Relaxed crystal structures

PrIrGe (Pnma), relaxed in r2SCAN:
{"group": "Pnma", "cell": {"a": 7.38, "b": 4.496, "c": 7.292}, "sites": [["Pr", "4c", 0.0177, 0.25, 0.1784], ["Ir", "4c", 0.3554, 0.25, 0.9275], ["Ge", "4c", 0.1941, 0.25, 0.6095]]}

DyIrGe (Pnma), relaxed in r2SCAN:
{"group": "Pnma", "cell": {"a": 6.861, "b": 4.289, "c": 7.561}, "sites": [["Dy", "4c", 0.0034, 0.25, 0.1922], ["Ir", "4c", 0.1598, 0.25, 0.5657], ["Ge", "4c", 0.2929, 0.25, 0.8904]]}
